Relaxed structures from a DFT study of these cases:
- the etch reaction Co(s) + PF3(g) → Co(PF3)(g) of bulk Co (P63/mmc)
- the reaction Co* + PF3(g) → Co(PF3)(g) at the added Co atom (originally bonded to 3 Co) on Co(0001) with an adatom
- the reaction Co(PF3)* → Co(PF3)(g) at the added Co atom (originally bonded to 3 Co) on Co(0001) with an adatom
- the reaction Co* + PF3(g) → Co(PF3)* at the added Co atom (originally bonded to 3 Co) on Co(0001) with an adatom
- the added Co atom (originally bonded to 3 Co) carrying 1 PF3 on Co(0001) with an adatom

They can include metastable forms and reference structures, such as a clean host or a free molecule. Learned potentials proposed many of the starting structures, and made any amorphous part.

A slab (Co76F3P, net moment 134 μB), relaxed in r2SCAN+rVV10 with the first 25 atoms held:
80
Lattice="12.3167 0 0 6.1583 10.6666 0 0 0 25" pbc="T T F"
Co 0 0 6
Co 2.463 0 6
Co 4.927 0 6
Co 7.39 0 6
Co 9.853 0 6
Co 1.232 2.133 6
Co 3.695 2.133 6
Co 6.158 2.133 6
Co 8.622 2.133 6
Co 11.085 2.133 6
Co 2.463 4.267 6
Co 4.927 4.267 6
Co 7.39 4.267 6
Co 9.853 4.267 6
Co 12.317 4.267 6
Co 3.695 6.4 6
Co 6.158 6.4 6
Co 8.622 6.4 6
Co 11.085 6.4 6
Co 13.548 6.4 6
Co 4.927 8.533 6
Co 7.39 8.533 6
Co 9.853 8.533 6
Co 12.317 8.533 6
Co 14.78 8.533 6
Co 9.853 1.382 7.939
Co 6.147 3.524 7.938
Co 13.561 3.522 7.939
Co 7.371 5.671 7.897
Co 9.853 5.674 7.944
Co 12.337 5.669 7.898
Co 8.618 7.818 7.945
Co 11.091 7.816 7.945
Co 16.011 7.809 7.938
Co 14.791 9.929 7.944
Co 17.232 9.93 7.944
Co 2.473 1.379 7.956
Co 4.918 1.378 7.956
Co 7.417 1.394 7.958
Co 12.292 1.391 7.958
Co 3.695 3.487 7.964
Co 8.639 3.557 7.969
Co 11.07 3.558 7.968
Co 4.928 5.646 7.957
Co 14.778 5.645 7.956
Co 6.171 7.802 7.971
Co 13.535 7.801 7.972
Co 7.386 9.917 7.974
Co 9.854 9.924 7.95
Co 12.322 9.915 7.976
Co 2.461 0.013 9.942
Co 4.928 0.014 9.942
Co 9.854 0.046 9.938
Co 6.158 2.137 9.902
Co 13.545 2.139 9.903
Co 8.633 2.168 9.919
Co 11.073 2.171 9.919
Co 2.485 4.283 9.933
Co 4.905 4.284 9.931
Co 7.372 4.291 9.884
Co 12.335 4.292 9.885
Co 6.125 6.447 9.94
Co 8.532 6.41 9.853
Co 11.175 6.411 9.852
Co 13.582 6.448 9.94
Co 16.012 6.425 9.92
Co 14.763 8.573 9.926
Co 17.259 8.572 9.925
Co 6.161 10.661 9.931
Co 13.546 10.659 9.932
Co 3.695 2.154 9.951
Co 9.853 8.562 10.007
Co 7.411 8.549 10.067
Co 12.296 8.548 10.072
Co 9.855 4.346 10.204
Co 9.854 6.79 11.619
P 9.854 3.93 12.184
F 8.683 3.231 12.951
F 11.023 3.227 12.952
F 9.856 5.259 13.179

A slab (Co76F3P, net moment 133.9 μB), relaxed in r2SCAN+rVV10 with the first 25 atoms held:
80
Lattice="12.3167 0 0 6.1583 10.6666 0 0 0 25" pbc="T T F"
Co 0 0 6
Co 2.463 0 6
Co 4.927 0 6
Co 7.39 0 6
Co 9.853 0 6
Co 1.232 2.133 6
Co 3.695 2.133 6
Co 6.158 2.133 6
Co 8.622 2.133 6
Co 11.085 2.133 6
Co 2.463 4.267 6
Co 4.927 4.267 6
Co 7.39 4.267 6
Co 9.853 4.267 6
Co 12.317 4.267 6
Co 3.695 6.4 6
Co 6.158 6.4 6
Co 8.622 6.4 6
Co 11.085 6.4 6
Co 13.548 6.4 6
Co 4.927 8.533 6
Co 7.39 8.533 6
Co 9.853 8.533 6
Co 12.317 8.533 6
Co 14.78 8.533 6
Co 9.861 1.406 7.928
Co 13.553 3.523 7.949
Co 7.367 5.675 7.9
Co 9.853 5.682 7.946
Co 12.334 5.656 7.902
Co 11.069 7.834 7.947
Co 16.005 7.779 7.941
Co 17.233 9.934 7.948
Co 2.447 1.395 7.964
Co 4.955 1.395 7.967
Co 7.401 1.379 7.952
Co 12.304 1.373 7.963
Co 3.698 3.496 7.96
Co 6.153 3.527 7.951
Co 8.635 3.564 7.975
Co 11.068 3.554 7.976
Co 4.926 5.633 7.962
Co 14.781 5.627 7.97
Co 6.152 7.81 7.974
Co 8.634 7.839 7.951
Co 13.532 7.781 7.972
Co 7.383 9.922 7.954
Co 9.858 9.928 7.97
Co 12.318 9.918 7.951
Co 14.785 9.912 7.958
Co 7.368 0.003 9.917
Co 9.859 0.027 9.899
Co 3.7 2.131 9.922
Co 8.626 2.15 9.901
Co 13.544 2.143 9.924
Co 6.159 2.152 9.923
Co 11.097 2.16 9.921
Co 2.49 4.277 9.95
Co 7.373 4.271 9.901
Co 12.343 4.277 9.9
Co 3.702 6.413 9.928
Co 6.123 6.421 9.937
Co 8.538 6.396 9.859
Co 11.189 6.402 9.868
Co 13.593 6.427 9.946
Co 14.767 8.555 9.927
Co 17.248 8.555 9.919
Co 8.629 10.643 9.928
Co 6.178 10.664 9.929
Co 11.067 10.656 9.941
Co 4.908 4.272 9.953
Co 7.403 8.536 10.013
Co 12.311 8.552 9.998
Co 9.86 8.483 10.057
Co 9.859 4.334 10.222
Co 9.856 6.608 11.64
P 9.853 3.807 12.175
F 8.683 3.076 12.915
F 11.021 3.084 12.927
F 9.845 5.101 13.216

A slab (Co76F3P, net moment 133.4 μB), relaxed in r2SCAN+rVV10 with the first 25 atoms held:
80
Lattice="12.3167 0 0 6.1583 10.6666 0 0 0 25" pbc="T T F"
Co 0 0 6
Co 2.463 0 6
Co 4.927 0 6
Co 7.39 0 6
Co 9.853 0 6
Co 1.232 2.133 6
Co 3.695 2.133 6
Co 6.158 2.133 6
Co 8.622 2.133 6
Co 11.085 2.133 6
Co 2.463 4.267 6
Co 4.927 4.267 6
Co 7.39 4.267 6
Co 9.853 4.267 6
Co 12.317 4.267 6
Co 3.695 6.4 6
Co 6.158 6.4 6
Co 8.622 6.4 6
Co 11.085 6.4 6
Co 13.548 6.4 6
Co 4.927 8.533 6
Co 7.39 8.533 6
Co 9.853 8.533 6
Co 12.317 8.533 6
Co 14.78 8.533 6
Co 7.396 1.427 7.921
Co 12.321 1.425 7.936
Co 8.598 3.555 7.949
Co 4.937 5.686 7.919
Co 7.383 5.658 7.944
Co 14.774 5.684 7.94
Co 8.633 7.84 7.944
Co 13.539 7.824 7.939
Co 12.304 9.95 7.932
Co 14.795 9.933 7.944
Co 7.392 9.95 7.92
Co 2.454 1.418 7.955
Co 4.937 1.42 7.953
Co 9.847 1.401 7.954
Co 11.106 3.548 7.951
Co 3.695 3.568 7.954
Co 6.18 3.56 7.973
Co 13.528 3.565 7.968
Co 9.849 5.683 7.958
Co 12.31 5.665 7.955
Co 6.151 7.823 7.967
Co 11.054 7.83 7.955
Co 16.036 7.82 7.96
Co 9.853 9.938 7.969
Co 17.249 9.924 7.96
Co 0.008 0.005 9.902
Co 7.386 0.026 9.87
Co 9.873 0.001 9.916
Co 3.696 2.133 9.912
Co 11.092 2.129 9.921
Co 6.166 2.173 9.918
Co 8.619 2.155 9.923
Co 13.544 2.168 9.93
Co 9.862 4.215 9.921
Co 4.959 4.278 9.917
Co 14.754 4.254 9.927
Co 3.703 6.398 9.908
Co 6.154 6.415 9.932
Co 8.567 6.443 9.906
Co 13.56 6.388 9.897
Co 7.38 8.548 9.934
Co 12.311 8.548 9.891
Co 14.793 8.532 9.902
Co 8.636 10.642 9.919
Co 11.06 10.652 9.928
Co 11.134 6.429 9.971
Co 17.241 8.541 9.995
Co 7.445 4.309 10.067
Co 12.277 4.296 10.051
Co 9.856 8.488 10.055
Co 9.834 5.692 11.708
P 11.06 6.275 13.372
F 11.554 7.751 13.413
F 12.432 5.556 13.517
F 10.592 6.165 14.86

A slab (Co76F3P, net moment 133.4 μB), relaxed in r2SCAN+rVV10 with the first 25 atoms held:
80
Lattice="12.3167 0 0 6.1583 10.6666 0 0 0 25" pbc="T T F"
Co 0 0 6
Co 2.463 0 6
Co 4.927 0 6
Co 7.39 0 6
Co 9.853 0 6
Co 1.232 2.133 6
Co 3.695 2.133 6
Co 6.158 2.133 6
Co 8.622 2.133 6
Co 11.085 2.133 6
Co 2.463 4.267 6
Co 4.927 4.267 6
Co 7.39 4.267 6
Co 9.853 4.267 6
Co 12.317 4.267 6
Co 3.695 6.4 6
Co 6.158 6.4 6
Co 8.622 6.4 6
Co 11.085 6.4 6
Co 13.548 6.4 6
Co 4.927 8.533 6
Co 7.39 8.533 6
Co 9.853 8.533 6
Co 12.317 8.533 6
Co 14.78 8.533 6
Co 2.459 1.436 7.936
Co 11.065 3.53 7.948
Co 8.628 3.561 7.934
Co 13.556 3.561 7.931
Co 4.904 5.704 7.945
Co 9.824 5.689 7.949
Co 6.161 7.814 7.943
Co 11.08 7.842 7.94
Co 16.008 7.827 7.943
Co 14.775 9.938 7.946
Co 7.386 9.954 7.942
Co 9.856 9.958 7.938
Co 17.238 9.962 7.944
Co 4.9 1.421 7.957
Co 7.388 1.427 7.952
Co 9.873 1.421 7.953
Co 12.298 1.443 7.963
Co 3.674 3.568 7.968
Co 6.155 3.567 7.952
Co 7.401 5.709 7.953
Co 12.309 5.692 7.964
Co 14.766 5.672 7.956
Co 8.628 7.798 7.96
Co 13.511 7.837 7.958
Co 12.303 9.958 7.959
Co 2.496 0.013 9.894
Co 9.845 0.024 9.937
Co 12.315 0.012 9.898
Co 1.24 2.116 9.947
Co 6.153 2.125 9.899
Co 3.703 2.162 9.935
Co 8.655 2.15 9.896
Co 12.319 4.193 9.907
Co 4.904 4.27 9.915
Co 7.429 4.279 9.898
Co 3.708 6.396 9.91
Co 6.18 6.371 9.931
Co 11.035 6.429 9.922
Co 4.941 8.535 9.89
Co 7.406 8.519 9.9
Co 14.792 8.538 9.911
Co 11.117 10.649 9.939
Co 13.546 10.636 9.908
Co 11.097 2.124 10.015
Co 9.917 4.299 10.002
Co 14.735 4.285 10.036
Co 8.628 6.407 10.012
Co 13.612 6.431 9.969
Co 9.846 8.54 9.95
Co 12.317 8.481 10.013
Co 12.338 5.673 11.709
P 13.555 6.382 13.325
F 15.035 5.902 13.382
F 13.798 7.918 13.407
F 13.192 6.14 14.826
